Relaxed crystal structures

BaGe3 (P63/mmc), relaxed in r2SCAN:
{"group": "P6_3/mmc", "cell": {"a": 6.924, "c": 4.971}, "sites": [["Ba", "2d", "1/3", "2/3", 0.75], ["Ge", "6h", 0.1261, 0.2522, 0.25]]}

Ba8Ge (Fm-3m), relaxed in r2SCAN:
{"group": "Fm-3m", "cell": {"a": 13.184}, "sites": [["Ge", "4a", 0, 0, 0], ["Ba", "24e", 0.2484, 0, 0], ["Ba", "8c", 0.25, 0.25, 0.25]]}

BaGe2 (Fd-3m), relaxed in r2SCAN:
{"group": "Fd-3m", "origin": 2, "cell": {"a": 8.468}, "sites": [["Ba", "8a", 0.125, 0.125, 0.125], ["Ge", "16d", 0.5, 0.5, 0.5]]}
